Relaxed structures: Fd-3m ZnRh2O4(100) on R-3m CuGaO2(01-12)

1 cell of ZnRh2O4(100) on 2 of CuGaO2(01-12), with [01-1] along [2-1-10]; the film is strained by −0.6% and −1.6% in the plane and +1.2% along its normal. The learned potential PET-MAD placed the film on the substrate, for up to three pairs of terminations. DFT then relaxed up to 6 Å on each side of the interface, with the rest of the substrate held and the rest of the film rigid, and the same atoms of each slab alone.

The interface (18 Cu, 18 Ga, 80 O, 22 Rh and 11 Zn atoms), relaxed in r2SCAN+rVV10:
149
Lattice="5.92 0 0 0 5.9763 0 0 0 60.48" pbc="T T F"
O 2.959 1.851 7.399
O 5.919 1.851 7.399
Cu 0.001 0.082 7.968
Cu 2.961 0.082 7.968
Ga 1.479 2.864 7.986
Ga 4.439 2.864 7.986
O 0.001 4.229 8.353
O 2.961 4.229 8.353
O 1.481 2.615 9.903
O 4.441 2.615 9.903
Ga 0 3.848 10.337
Ga 2.96 3.848 10.337
Cu 1.483 0.838 10.404
Cu 4.442 0.838 10.404
O 1.481 5.037 10.877
O 4.441 5.037 10.877
O 0 3.352 12.276
O 2.96 3.352 12.276
Cu 0 1.578 12.805
Cu 2.96 1.578 12.805
Ga 1.48 4.566 12.805
Ga 4.44 4.566 12.805
O 0 5.78 13.335
O 2.96 5.78 13.335
O 1.48 4.085 14.732
O 4.44 4.085 14.732
Cu 1.48 2.311 15.262
Cu 4.44 2.311 15.262
Ga 0 5.299 15.262
Ga 2.96 5.299 15.262
O 1.48 0.537 15.791
O 4.44 0.537 15.791
O 0 4.818 17.189
O 2.96 4.818 17.189
Ga 1.48 0.056 17.718
Ga 4.44 0.056 17.718
Cu 0 3.044 17.718
Cu 2.96 3.044 17.718
O 0 1.27 18.247
O 2.96 1.27 18.247
O 1.48 5.551 19.645
O 4.44 5.551 19.645
Ga 0 0.789 20.174
Ga 2.96 0.789 20.174
Cu 1.48 3.777 20.174
Cu 4.44 3.777 20.174
O 1.48 2.003 20.704
O 4.44 2.003 20.704
O 0 0.308 22.101
O 2.96 0.308 22.101
Ga 1.48 1.522 22.631
Ga 4.44 1.522 22.631
Cu 0 4.51 22.631
Cu 2.96 4.51 22.631
O 0.001 2.734 23.144
O 2.962 2.737 23.144
O 1.49 1.047 24.551
O 4.436 1.057 24.552
Cu 4.435 5.254 25.033
Ga 0.011 2.27 25.086
Ga 2.967 2.292 25.082
Cu 1.463 5.245 25.065
O 1.49 3.462 25.559
O 4.449 3.486 25.561
O 5.917 1.848 26.989
O 2.975 1.73 27.05
Cu 2.829 5.856 27.172
Cu 0.034 0.052 27.465
Ga 4.494 3.207 27.534
Ga 1.46 3.096 27.594
O 2.953 4.192 27.861
O 0.055 4.253 28.025
O 4.716 0.23 28.968
Rh 3.267 1.42 29.16
O 1.557 2.268 29.339
Zn 5.72 5.525 30.361
O 3.04 1.183 31.153
Rh 1.536 2.593 31.261
Rh 4.438 2.58 31.283
O 2.992 3.946 31.257
O 0.053 1.198 31.43
O 0.05 3.98 31.394
Zn 3.021 5.516 32.353
O 1.467 2.658 33.327
O 4.633 2.666 33.337
Rh 0.078 1.163 33.444
Rh 0.081 4.146 33.438
O 1.458 5.65 33.548
O 4.612 5.643 33.543
Zn 3.036 2.668 34.516
O 0.082 1.074 35.484
O 0.091 4.258 35.484
Rh 1.566 5.654 35.588
Rh 4.527 5.654 35.59
O 3.04 1.073 35.693
O 3.052 4.259 35.696
Zn 0.088 2.665 36.66
O 1.664 5.651 37.637
O 4.428 5.661 37.638
Rh 3.046 1.173 37.742
Rh 3.047 4.162 37.743
O 1.665 2.663 37.849
O 4.428 2.673 37.847
Zn 0.087 5.655 38.826
O 3.051 1.27 39.79
O 3.042 4.062 39.79
Rh 1.567 2.666 39.896
Rh 4.526 2.666 39.894
O 0.092 1.271 40.002
O 0.08 4.061 39.999
Zn 3.048 5.654 40.966
O 1.468 2.673 41.944
O 4.624 2.663 41.943
Rh 0.087 1.174 42.049
Rh 0.086 4.162 42.048
O 1.468 5.661 42.153
O 4.625 5.651 42.154
Zn 3.047 2.667 43.131
O 0.082 1.074 44.095
O 0.091 4.258 44.095
Rh 1.566 5.654 44.2
Rh 4.527 5.654 44.202
O 3.04 1.073 44.304
O 3.052 4.259 44.307
Zn 0.088 2.665 45.271
O 1.664 5.651 46.248
O 4.428 5.661 46.249
Rh 3.046 1.173 46.354
Rh 3.047 4.162 46.354
O 1.665 2.663 46.46
O 4.428 2.673 46.459
Zn 0.086 5.671 47.443
O 3.042 1.285 48.391
O 3.04 4.069 48.392
Rh 1.558 2.671 48.511
Rh 4.522 2.67 48.499
O 0.088 1.284 48.599
O 0.087 4.046 48.588
Zn 2.888 5.677 49.543
O 4.572 2.683 50.524
O 1.391 2.698 50.587
Rh 0.026 1.158 50.699
Rh 0.004 4.222 50.656
O 4.548 5.647 50.709
O 1.37 5.66 50.684
Zn 2.963 2.977 51.613
O 5.657 0.874 52.574
Rh 4.63 5.331 52.697
O 3.47 3.956 53.08

The strained slab of Fd-3m ZnRh2O4(100) alone (44 O, 22 Rh and 11 Zn atoms), relaxed in r2SCAN+rVV10:
77
Lattice="5.92 0 0 0 5.9763 0 0 0 38.4" pbc="T T F"
O 4.707 0.155 7.128
Rh 3.325 1.338 7.441
O 1.804 2.388 7.582
Zn 5.644 5.525 8.583
O 3.06 1.152 9.415
Rh 4.471 2.547 9.526
Rh 1.579 2.583 9.453
O 3.037 3.927 9.519
O 0.09 1.177 9.64
O 0.076 3.967 9.592
Zn 3.038 5.483 10.612
O 1.476 2.652 11.56
O 4.658 2.659 11.557
Rh 0.103 1.155 11.662
Rh 0.102 4.139 11.655
O 1.472 5.642 11.775
O 4.634 5.639 11.767
Zn 3.045 2.661 12.736
O 0.098 1.068 13.705
O 0.107 4.252 13.705
Rh 1.582 5.648 13.809
Rh 4.543 5.648 13.811
O 3.056 1.067 13.914
O 3.068 4.253 13.917
Zn 0.104 2.659 14.881
O 1.68 5.645 15.858
O 4.444 5.655 15.859
Rh 3.062 1.167 15.963
Rh 3.063 4.156 15.964
O 1.681 2.657 16.069
O 4.444 2.667 16.068
Zn 0.103 5.649 17.047
O 3.067 1.264 18.01
O 3.058 4.056 18.01
Rh 1.583 2.66 18.117
Rh 4.542 2.66 18.115
O 0.108 1.265 18.223
O 0.096 4.055 18.22
Zn 3.064 5.647 19.186
O 1.484 2.667 20.165
O 4.64 2.657 20.164
Rh 0.103 1.168 20.269
Rh 0.102 4.155 20.269
O 4.641 5.645 20.375
O 1.484 5.655 20.374
Zn 3.063 2.661 21.352
O 0.098 1.068 22.316
O 0.107 4.252 22.316
Rh 1.582 5.648 22.42
Rh 4.543 5.648 22.423
O 3.056 1.067 22.525
O 3.068 4.253 22.528
Zn 0.104 2.659 23.492
O 1.68 5.645 24.469
O 4.444 5.655 24.47
Rh 3.062 1.167 24.575
Rh 3.063 4.156 24.575
O 1.681 2.657 24.681
O 4.444 2.667 24.679
Zn 0.102 5.665 25.664
O 3.058 1.279 26.612
O 3.056 4.063 26.613
Rh 1.574 2.665 26.732
Rh 4.538 2.664 26.72
O 0.104 1.278 26.82
O 0.103 4.04 26.809
Zn 2.904 5.671 27.764
O 4.588 2.677 28.745
O 1.407 2.692 28.807
Rh 0.042 1.152 28.92
Rh 0.02 4.216 28.877
O 4.564 5.641 28.929
O 1.386 5.654 28.905
Zn 2.979 2.971 29.834
O 5.673 0.868 30.794
Rh 4.646 5.325 30.918
O 3.486 3.95 31.301
